Relaxed crystal structures

MgZr(SO4)3 (R3c), relaxed in r2SCAN:
{"group": "R3c", "cell": {"a": 8.748, "c": 22.494}, "sites": [["Mg", "6a", 0, 0, -0.001], ["Zr", "6a", 0, 0, 0.2116], ["S", "18b", 0.0112, 0.2922, 0.1026], ["O", "18b", 0.0264, 0.2077, 0.7625], ["O", "18b", 0.0325, 0.2071, 0.0507], ["O", "18b", 0.1548, 0.4639, 0.8232], ["O", "18b", 0.1613, 0.4651, 0.1124]]}

MgBe2P2 (P-3m1), relaxed in SCAN:
{"group": "P-3m1", "cell": {"a": 3.633, "c": 6.193}, "sites": [["Mg", "1a", 0, 0, 0], ["Be", "2d", "1/3", "2/3", 0.626], ["P", "2d", "1/3", "2/3", 0.2668]]}

MgBe10C4N2 (R-3m), relaxed in r2SCAN:
{"group": "R-3m", "cell": {"a": 3.021, "c": 45.094}, "sites": [["Mg", "3a", 0, 0, 0], ["N", "6c", 0, 0, 0.3025], ["C", "6c", 0, 0, 0.4167], ["C", "6c", 0, 0, 0.1389], ["Be", "6c", 0, 0, 0.2637], ["Be", "6c", 0, 0, 0.375], ["Be", "6c", 0, 0, 0.4584], ["Be", "6c", 0, 0, 0.0973], ["Be", "6c", 0, 0, 0.1806]]}

MgBe8P6 (P2/m), relaxed in r2SCAN:
{"group": "P2/m", "cell": {"a": 6.29, "b": 3.594, "c": 18.136, "beta": 96.59}, "sites": [["Mg", "1a", 0, 0, 0], ["Mg", "1e", 0.5, 0.5, 0], ["P", "2m", 0.6975, 0, 0.0951], ["P", "2n", 0.198, 0.5, 0.0899], ["P", "2m", 0.4008, 0, 0.2534], ["P", "2n", 0.9145, 0.5, 0.2534], ["P", "2m", 0.1541, 0, 0.4213], ["P", "2n", 0.6432, 0.5, 0.4171], ["Be", "2m", 0.3744, 0, 0.1277], ["Be", "2n", 0.8804, 0.5, 0.1311], ["Be", "2m", 0.7224, 0, 0.2187], ["Be", "2n", 0.2313, 0.5, 0.2136], ["Be", "2m", 0.0813, 0, 0.3011], ["Be", "2m", 0.4721, 0, 0.3726], ["Be", "2m", 0.8302, 0, 0.4529], ["Be", "2n", 0.3282, 0.5, 0.4605]]}

MgBe7S8 (C2), relaxed in r2SCAN:
{"group": "C2", "cell": {"a": 11.08, "b": 4.976, "c": 9.953, "beta": 116.58}, "sites": [["Mg", "2a", 0, 0, 0], ["Be", "2b", 0, -0.0056, 0.5], ["Be", "4c", 0.0006, 0.4975, 0.7418], ["Be", "4c", 0.2534, 0.5022, 0.1314], ["Be", "4c", 0.2466, 0.4925, 0.6184], ["S", "4c", 0.1366, 0.2806, 0.9307], ["S", "4c", 0.1225, 0.2399, 0.4362], ["S", "4c", 0.1243, 0.7464, 0.6835], ["S", "4c", 0.1347, 0.7239, 0.2084]]}

MgBe8P6 (R-3m), relaxed in r2SCAN:
{"group": "R-3m", "cell": {"a": 3.612, "c": 54.322}, "sites": [["Mg", "3a", 0, 0, 0], ["P", "6c", 0, 0, 0.3639], ["P", "6c", 0, 0, 0.2488], ["P", "6c", 0, 0, 0.1404], ["Be", "6c", 0, 0, 0.2898], ["Be", "6c", 0, 0, 0.4038], ["Be", "6c", 0, 0, 0.103], ["Be", "6c", 0, 0, 0.182]]}

MgBe8P6 (P21/m), relaxed in r2SCAN:
{"group": "P2_1/m", "cell": {"a": 6.29, "b": 3.599, "c": 18.197, "beta": 97.1}, "sites": [["Mg", "2e", 0.2522, 0.25, 0.0006], ["P", "2e", 0.4498, 0.75, 0.094], ["P", "2e", 0.9503, 0.25, 0.0904], ["P", "2e", 0.1589, 0.75, 0.2537], ["P", "2e", 0.6684, 0.25, 0.2521], ["P", "2e", 0.9059, 0.75, 0.417], ["P", "2e", 0.3932, 0.25, 0.4229], ["Be", "2e", 0.1272, 0.75, 0.1275], ["Be", "2e", 0.6339, 0.25, 0.1304], ["Be", "2e", 0.4771, 0.75, 0.2174], ["Be", "2e", 0.9872, 0.25, 0.2137], ["Be", "2e", 0.8375, 0.75, 0.2982], ["Be", "2e", 0.2278, 0.75, 0.3735], ["Be", "2e", 0.5902, 0.75, 0.4557], ["Be", "2e", 0.0727, 0.25, 0.4571]]}

MgBe8P6 (P2/c), relaxed in r2SCAN:
{"group": "P2/c", "cell": {"a": 18.142, "b": 7.24, "c": 6.252, "beta": 96.57}, "sites": [["Mg", "2e", 0, 0.1239, 0.25], ["Mg", "2e", 0, 0.6223, 0.25], ["P", "4g", 0.0905, 0.8714, 0.4454], ["P", "4g", 0.0942, 0.3738, 0.4492], ["P", "4g", 0.2524, 0.88, 0.1736], ["P", "4g", 0.2547, 0.3701, 0.181], ["P", "4g", 0.4196, 0.8691, 0.8759], ["P", "4g", 0.4181, 0.3754, 0.8808], ["Be", "4g", 0.1302, 0.8803, 0.1254], ["Be", "4g", 0.1286, 0.3754, 0.1264], ["Be", "4g", 0.2132, 0.8726, 0.4985], ["Be", "4g", 0.2185, 0.3771, 0.4993], ["Be", "4g", 0.2992, 0.8831, 0.8658], ["Be", "4g", 0.3742, 0.3849, 0.1916], ["Be", "4g", 0.4532, 0.8768, 0.5551], ["Be", "4g", 0.4603, 0.3779, 0.5565]]}
